Relaxed structures: Au2Al with Fe on 8 of 16 Au sites

The cell and atoms relaxed within their starting symmetry. The learned potential PET-MAD chose the sites of any additives.

The crystal (Al4Au4Fe4), relaxed in r2SCAN:
{"group": "P4/nmm", "origin": 2, "cell": {"a": 3.07, "c": 9.159}, "sites": [["Al", "2c", 0.25, 0.25, 0.718], ["Au", "2c", 0.25, 0.25, 0.1145], ["Fe", "2c", 0.25, 0.25, 0.435]]}
